Relaxed structures: P21/c Co2Al9(001) on P42/mnm GeO2(100)

2 cells of Co2Al9(001) on 6 of GeO2(100), with [1-10] along [001]; the film is strained by +1.1% and −1.4% in the plane and +0.4% along its normal. The learned potential PET-MAD placed the film on the substrate, for up to three pairs of terminations. DFT then relaxed up to 6 Å on each side of the interface, with the rest of the substrate held and the rest of the film rigid, and the same atoms of each slab alone.

The interface (54 Al, 12 Co, 48 Ge and 96 O atoms), relaxed in r2SCAN+rVV10:
210
Lattice="8.6258 0 0 0 8.7991 0 0 0 43.2" pbc="T T F"
O 2.874 1.603 6.594
O 5.75 1.603 6.594
O 8.625 1.603 6.594
O 2.874 6.002 6.594
O 5.75 6.002 6.594
O 8.625 6.002 6.594
Ge 1.437 2.125 7.567
Ge 4.312 2.125 7.567
Ge 7.187 2.125 7.567
Ge 1.437 6.524 7.567
Ge 4.312 6.524 7.567
Ge 7.187 6.524 7.567
O 0 3.203 8.337
O 2.876 3.203 8.337
O 5.751 3.203 8.337
O 0 7.603 8.337
O 2.876 7.603 8.337
O 5.751 7.603 8.337
O 1.438 0.923 8.951
O 4.313 0.923 8.951
O 7.188 0.923 8.951
O 1.438 5.323 8.951
O 4.313 5.323 8.951
O 7.188 5.323 8.951
Ge 0 0.002 9.765
Ge 2.875 0.002 9.765
Ge 5.751 0.002 9.765
Ge 0 4.402 9.765
Ge 2.875 4.402 9.765
Ge 5.751 4.402 9.765
O 1.438 3.545 10.61
O 4.313 3.545 10.61
O 7.189 3.545 10.61
O 1.438 7.944 10.61
O 4.313 7.944 10.61
O 7.189 7.944 10.61
O 0 1.345 11.117
O 2.875 1.345 11.117
O 5.751 1.345 11.117
O 0 5.744 11.117
O 2.875 5.744 11.117
O 5.751 5.744 11.117
Ge 1.438 2.2 11.968
Ge 4.313 2.2 11.968
Ge 7.188 2.2 11.968
Ge 1.438 6.599 11.968
Ge 4.313 6.599 11.968
Ge 7.188 6.599 11.968
O 0 3.055 12.824
O 2.875 3.055 12.824
O 5.751 3.055 12.824
O 0 7.455 12.824
O 2.875 7.455 12.824
O 5.751 7.455 12.824
O 1.438 0.856 13.312
O 4.313 0.856 13.312
O 7.188 0.856 13.312
O 1.438 5.255 13.312
O 4.313 5.255 13.312
O 7.188 5.255 13.312
Ge 0 0 14.168
Ge 2.875 0 14.168
Ge 5.751 0 14.168
Ge 0 4.4 14.168
Ge 2.875 4.4 14.168
Ge 5.751 4.4 14.168
O 1.438 3.544 15.024
O 4.313 3.544 15.024
O 7.188 3.544 15.024
O 1.438 7.943 15.024
O 4.313 7.943 15.024
O 7.188 7.943 15.024
O 0 1.344 15.512
O 2.875 1.344 15.512
O 5.751 1.344 15.512
O 0 5.744 15.512
O 2.875 5.744 15.512
O 5.751 5.744 15.512
Ge 1.438 2.2 16.368
Ge 4.313 2.2 16.368
Ge 7.188 2.2 16.368
Ge 1.438 6.599 16.368
Ge 4.313 6.599 16.368
Ge 7.188 6.599 16.368
O 0 3.055 17.223
O 2.875 3.055 17.223
O 5.751 3.055 17.223
O 0 7.455 17.223
O 2.875 7.455 17.223
O 5.751 7.455 17.223
O 1.438 0.856 17.712
O 4.313 0.856 17.712
O 7.188 0.856 17.712
O 1.438 5.255 17.712
O 4.313 5.255 17.712
O 7.188 5.255 17.712
Ge 0 0 18.567
Ge 2.875 0 18.567
Ge 5.751 0 18.567
Ge 0 4.4 18.567
Ge 2.875 4.4 18.567
Ge 5.751 4.4 18.567
O 1.431 3.531 19.428
O 4.316 3.533 19.422
O 7.186 3.563 19.432
O 1.449 7.947 19.423
O 4.309 7.947 19.399
O 7.194 7.932 19.412
O 2.89 1.329 19.94
O 8.588 1.352 19.936
O 0.059 5.748 19.898
O 2.872 5.721 19.936
O 5.709 5.752 19.856
O 5.769 1.342 19.957
Ge 7.215 6.545 20.696
Ge 4.288 6.601 20.731
Ge 1.403 2.185 20.768
Ge 4.335 2.192 20.769
Ge 7.181 2.298 20.811
Ge 1.473 6.592 20.845
O 5.728 7.467 21.498
O 2.885 3.027 21.588
O 0.046 7.504 21.579
O 2.929 7.521 21.632
O 5.72 3.1 21.68
O 8.603 3.06 21.708
O 7.157 5.332 21.977
O 1.434 0.851 22.1
O 7.157 0.951 22.191
O 4.265 5.321 22.205
O 4.376 0.892 22.267
O 1.488 5.408 22.295
Ge 2.777 4.329 22.828
Ge 5.816 8.66 22.8
Ge 8.584 0.028 22.853
Ge 5.831 4.635 22.931
Ge 2.875 0.073 23.093
Ge 8.48 4.018 23.529
O 7.255 7.793 23.612
O 1.503 3.329 23.789
O 3.836 3.623 24.135
O 4.956 7.972 24.213
O 7.503 2.691 24.392
O 0.473 0.501 24.46
Co 6.753 4.68 25.029
Al 6.451 7.08 25.134
Al 2.466 2.717 25.224
Co 2.302 0.311 25.274
Al 4.475 4.611 25.561
Al 4.547 0.308 25.688
Al 6.832 2.2 25.902
Al 2.474 6.851 25.917
Al 0.104 8.368 25.94
Al 0.178 5.468 26.086
Co 6.584 0.142 26.827
Co 2.404 4.686 26.755
Al 6.657 4.499 27.606
Al 2.303 0.255 27.674
Al 3.234 2.828 27.993
Al 0.661 3.524 27.975
Al 7.505 7.136 28.055
Al 4.921 7.936 28.148
Al 8.283 0.967 28.175
Al 4.016 5.348 28.202
Al 5.732 1.75 28.461
Al 1.464 6.172 28.478
Co 1.475 1.774 29.453
Co 5.803 6.125 29.458
Al 3.63 0.911 30.028
Al 5.14 3.852 30
Al 7.962 5.269 30.027
Al 0.795 8.289 30.007
Al 7.982 2.553 30.295
Al 2.295 3.963 30.256
Al 3.685 6.934 30.342
Al 6.653 8.357 30.292
Co 5.798 1.733 30.906
Co 1.486 6.132 30.906
Al 1.42 1.728 31.953
Al 5.733 6.128 31.953
Al 3.973 2.647 32.235
Al 8.286 7.047 32.235
Al 6.516 3.513 32.291
Al 0.438 4.386 32.306
Al 2.203 7.912 32.291
Al 4.75 8.786 32.306
Al 7.323 0.892 32.695
Al 3.01 5.292 32.695
Co 2.954 0.892 33.652
Co 7.267 5.291 33.652
Al 0.758 0.144 34.302
Al 2.145 3.087 34.292
Al 5.071 4.544 34.302
Al 6.458 7.486 34.292
Al 5.087 1.738 34.468
Al 8.034 3.111 34.492
Al 0.774 6.138 34.468
Al 3.721 7.511 34.492
Co 7.239 0.893 35.247
Co 2.926 5.292 35.247
Al 2.91 0.866 36.074
Al 7.223 5.265 36.074
Al 3.853 3.451 36.48
Al 1.136 4.315 36.509
Al 8.165 7.85 36.48
Al 5.449 8.714 36.509
Al 0.439 1.77 36.554
Al 6.36 2.673 36.646
Al 4.752 6.169 36.554
Al 2.047 7.073 36.646

The strained slab of P21/c Co2Al9(001) alone (54 Al and 12 Co atoms), relaxed in r2SCAN+rVV10:
66
Lattice="8.6258 0 0 0 8.7991 0 0 0 25.6" pbc="T T F"
Co 2.344 0.281 7.16
Co 6.657 4.681 7.161
Al 0.108 0.151 7.314
Al 2.189 2.539 7.311
Al 4.421 4.551 7.314
Al 6.502 6.938 7.31
Al 4.564 0.483 7.486
Al 0.251 4.884 7.487
Al 6.766 2.448 7.608
Al 2.453 6.848 7.608
Co 6.681 0.228 8.402
Co 2.368 4.627 8.402
Al 2.37 0.234 9.448
Al 6.683 4.632 9.449
Al 3.279 2.84 9.829
Al 7.592 7.239 9.829
Al 8.31 0.988 9.916
Al 0.687 3.559 9.87
Al 3.998 5.388 9.915
Al 5 7.959 9.871
Al 5.746 1.738 10.18
Al 1.434 6.138 10.18
Co 1.497 1.759 11.233
Co 5.81 6.159 11.233
Al 5.144 3.88 11.744
Al 0.832 8.279 11.744
Al 3.665 0.885 11.782
Al 7.978 5.285 11.782
Al 7.998 2.538 12.067
Al 2.34 3.948 12.072
Al 3.685 6.938 12.067
Al 6.653 8.347 12.072
Co 5.814 1.726 12.656
Co 1.501 6.126 12.656
Al 1.435 1.722 13.702
Al 5.748 6.121 13.702
Al 3.987 2.641 13.985
Al 6.531 3.507 14.041
Al 8.3 7.041 13.985
Al 2.218 7.906 14.041
Al 0.453 4.38 14.055
Al 4.765 8.779 14.055
Al 7.338 0.886 14.444
Al 3.026 5.286 14.444
Co 2.969 0.886 15.402
Co 7.282 5.285 15.402
Al 2.16 3.08 16.042
Al 6.473 7.48 16.042
Al 0.773 0.138 16.052
Al 5.085 4.538 16.052
Al 5.102 1.732 16.218
Al 8.049 3.105 16.242
Al 0.789 6.132 16.218
Al 3.736 7.505 16.242
Co 7.254 0.886 16.997
Co 2.941 5.286 16.997
Al 2.925 0.86 17.823
Al 7.237 5.259 17.823
Al 3.868 3.444 18.23
Al 8.181 7.844 18.23
Al 0.454 1.764 18.303
Al 1.151 4.309 18.259
Al 4.767 6.163 18.303
Al 5.464 8.708 18.259
Al 6.375 2.667 18.396
Al 2.062 7.067 18.396

The interface (54 Al, 12 Co, 48 Ge and 96 O atoms), relaxed in r2SCAN+rVV10:
210
Lattice="8.6258 0 0 0 8.7991 0 0 0 43.2" pbc="T T F"
O 2.874 1.603 6.637
O 5.75 1.603 6.637
O 8.625 1.603 6.637
O 2.874 6.002 6.637
O 5.75 6.002 6.637
O 8.625 6.002 6.637
Ge 1.437 2.125 7.609
Ge 4.312 2.125 7.609
Ge 7.187 2.125 7.609
Ge 1.437 6.524 7.609
Ge 4.312 6.524 7.609
Ge 7.187 6.524 7.609
O 0 3.203 8.38
O 2.876 3.203 8.38
O 5.751 3.203 8.38
O 0 7.603 8.38
O 2.876 7.603 8.38
O 5.751 7.603 8.38
O 1.438 0.923 8.994
O 4.313 0.923 8.994
O 7.188 0.923 8.994
O 1.438 5.323 8.994
O 4.313 5.323 8.994
O 7.188 5.323 8.994
Ge 0 0.002 9.808
Ge 2.875 0.002 9.808
Ge 5.751 0.002 9.808
Ge 0 4.402 9.808
Ge 2.875 4.402 9.808
Ge 5.751 4.402 9.808
O 1.438 3.545 10.652
O 4.313 3.545 10.652
O 7.189 3.545 10.652
O 1.438 7.944 10.652
O 4.313 7.944 10.652
O 7.189 7.944 10.652
O 0 1.345 11.16
O 2.875 1.345 11.16
O 5.751 1.345 11.16
O 0 5.744 11.16
O 2.875 5.744 11.16
O 5.751 5.744 11.16
Ge 1.438 2.2 12.011
Ge 4.313 2.2 12.011
Ge 7.188 2.2 12.011
Ge 1.438 6.599 12.011
Ge 4.313 6.599 12.011
Ge 7.188 6.599 12.011
O 0 3.055 12.867
O 2.875 3.055 12.867
O 5.751 3.055 12.867
O 0 7.455 12.867
O 2.875 7.455 12.867
O 5.751 7.455 12.867
O 1.438 0.856 13.355
O 4.313 0.856 13.355
O 7.188 0.856 13.355
O 1.438 5.255 13.355
O 4.313 5.255 13.355
O 7.188 5.255 13.355
Ge 0 0 14.211
Ge 2.875 0 14.211
Ge 5.751 0 14.211
Ge 0 4.4 14.211
Ge 2.875 4.4 14.211
Ge 5.751 4.4 14.211
O 1.438 3.544 15.066
O 4.313 3.544 15.066
O 7.188 3.544 15.066
O 1.438 7.943 15.066
O 4.313 7.943 15.066
O 7.188 7.943 15.066
O 0 1.344 15.555
O 2.875 1.344 15.555
O 5.751 1.344 15.555
O 0 5.744 15.555
O 2.875 5.744 15.555
O 5.751 5.744 15.555
Ge 1.438 2.2 16.41
Ge 4.313 2.2 16.41
Ge 7.188 2.2 16.41
Ge 1.438 6.599 16.41
Ge 4.313 6.599 16.41
Ge 7.188 6.599 16.41
O 0 3.055 17.266
O 2.875 3.055 17.266
O 5.751 3.055 17.266
O 0 7.455 17.266
O 2.875 7.455 17.266
O 5.751 7.455 17.266
O 1.438 0.856 17.755
O 4.313 0.856 17.755
O 7.188 0.856 17.755
O 1.438 5.255 17.755
O 4.313 5.255 17.755
O 7.188 5.255 17.755
Ge 0 0 18.61
Ge 2.875 0 18.61
Ge 5.751 0 18.61
Ge 0 4.4 18.61
Ge 2.875 4.4 18.61
Ge 5.751 4.4 18.61
O 4.313 3.536 19.454
O 1.439 3.56 19.474
O 7.195 3.553 19.463
O 1.438 7.941 19.461
O 7.184 7.94 19.473
O 4.317 7.951 19.475
O 0.019 1.358 19.941
O 2.839 1.379 19.897
O 5.779 1.351 19.9
O 2.906 5.733 19.982
O 5.743 5.733 20.02
O 8.607 5.733 19.985
Ge 4.296 2.141 20.744
Ge 1.446 2.209 20.829
Ge 7.219 2.193 20.765
Ge 1.441 6.623 20.813
Ge 7.189 6.608 20.846
Ge 4.309 6.639 20.851
O 5.743 3.024 21.561
O 0.026 3.095 21.675
O 2.89 3.054 21.689
O 5.761 7.45 21.739
O 2.869 7.452 21.686
O 8.612 7.475 21.668
O 4.293 0.786 21.961
O 7.236 0.921 22.145
O 1.441 5.306 22.137
O 1.456 0.881 22.161
O 4.378 5.196 22.323
O 7.14 5.269 22.31
Ge 5.776 4.149 22.946
Ge 0.048 0.083 22.988
Ge 5.758 0.092 22.975
Ge 2.828 4.434 22.973
Ge 8.61 4.414 23.075
Ge 2.921 8.764 23.197
O 7.136 3.256 23.783
O 1.321 7.895 23.888
O 3.957 7.439 24.011
O 7.351 8.052 23.955
O 4.658 3.127 24.078
O 0.303 1.382 24.577
Al 4.517 1.329 24.81
Al 7.62 2.397 25.306
Al 2.56 4.133 25.491
Al 8.585 4.957 25.616
Al 3.703 6.78 25.6
Al 0.91 7.489 25.553
Al 6.923 8.45 25.644
Al 1.698 1.617 25.781
Al 5.167 3.631 25.789
Al 6.157 5.931 26.12
Co 6.017 1.534 26.793
Co 1.782 5.873 26.882
Al 3.815 2.173 27.454
Al 5.147 8.113 27.518
Al 0.965 3.652 27.575
Al 8.16 0.775 27.724
Al 8.21 6.758 27.66
Al 2.482 8.098 27.682
Al 6.882 3.684 27.773
Al 3.907 5.042 27.784
Co 1.716 1.504 28.293
Co 6.064 5.908 28.475
Al 6.002 1.577 29.339
Al 1.76 5.956 29.354
Al 2.646 3.3 29.746
Al 3.429 0.756 29.779
Al 0.006 2.596 29.792
Al 7.778 5.181 29.821
Al 4.319 6.996 29.791
Al 6.902 7.764 29.761
Al 5.221 4.354 30.114
Al 0.869 8.774 30.052
Co 5.215 0.025 31.148
Co 0.902 4.425 31.148
Al 7.366 0.913 31.693
Al 4.497 2.29 31.688
Al 3.053 5.313 31.693
Al 0.184 6.689 31.688
Al 1.699 2.265 32.007
Al 7.403 3.704 32.038
Al 6.012 6.665 32.007
Al 3.09 8.104 32.038
Co 0.871 0.067 32.563
Co 5.184 4.466 32.563
Al 5.142 0.041 33.592
Al 0.829 4.44 33.592
Al 3.372 3.648 33.854
Al 7.685 8.048 33.854
Al 8.441 1.879 33.97
Al 5.867 2.666 33.976
Al 4.128 6.279 33.97
Al 1.554 7.066 33.976
Al 2.421 0.927 34.282
Al 6.734 5.327 34.282
Co 6.654 0.934 35.366
Co 2.341 5.333 35.366
Al 1.959 3.084 36.104
Al 6.272 7.484 36.104
Al 4.492 1.045 36.183
Al 0.18 5.445 36.183
Al 0.077 0.554 36.374
Al 4.39 4.954 36.374
Al 6.909 3.016 36.462
Al 2.596 7.415 36.462
Co 2.288 0.86 36.578
Co 6.601 5.26 36.578

The strained slab of P21/c Co2Al9(001) alone (54 Al and 12 Co atoms), relaxed in r2SCAN+rVV10:
66
Lattice="8.6258 0 0 0 8.7991 0 0 0 25.6" pbc="T T F"
Al 4.278 0.581 7.198
Al 5.212 3.331 7.233
Al 2.751 4.059 7.24
Al 8.591 4.981 7.198
Al 0.899 7.73 7.233
Al 7.064 8.458 7.24
Al 7.931 2.47 7.338
Al 3.619 6.869 7.338
Al 1.778 1.472 7.751
Al 6.092 5.872 7.751
Co 6.098 1.483 8.509
Co 1.785 5.883 8.509
Al 3.924 2.315 9.343
Al 0.98 3.697 9.333
Al 8.237 6.715 9.343
Al 5.293 8.096 9.333
Al 8.252 0.659 9.486
Al 6.827 3.685 9.518
Al 3.939 5.059 9.486
Al 2.514 8.085 9.517
Co 1.776 1.524 10.172
Co 6.088 5.924 10.172
Al 6.101 1.533 11.076
Al 1.788 5.932 11.076
Al 3.517 0.777 11.547
Al 0.026 2.606 11.549
Al 2.66 3.334 11.541
Al 7.83 5.176 11.547
Al 4.338 7.006 11.549
Al 6.973 7.734 11.541
Al 0.939 0.012 11.878
Al 5.252 4.412 11.878
Co 5.259 0.03 12.928
Co 0.946 4.429 12.928
Al 7.409 0.918 13.473
Al 4.54 2.295 13.469
Al 3.096 5.318 13.473
Al 0.227 6.694 13.469
Al 1.743 2.27 13.788
Al 7.446 3.709 13.819
Al 6.056 6.67 13.788
Al 3.133 8.108 13.819
Co 0.915 0.071 14.344
Co 5.228 4.471 14.344
Al 5.185 0.045 15.372
Al 0.873 4.445 15.372
Al 3.415 3.653 15.634
Al 7.728 8.053 15.634
Al 8.485 1.884 15.75
Al 5.91 2.671 15.757
Al 4.172 6.284 15.75
Al 1.597 7.07 15.757
Al 2.465 0.932 16.062
Al 6.778 5.332 16.062
Co 6.698 0.939 17.146
Co 2.385 5.338 17.146
Al 2.003 3.089 17.884
Al 6.316 7.489 17.884
Al 4.536 1.05 17.963
Al 0.223 5.449 17.963
Al 0.12 0.559 18.154
Al 6.953 3.021 18.242
Al 4.433 4.958 18.154
Al 2.64 7.42 18.242
Co 2.331 0.865 18.359
Co 6.644 5.264 18.359
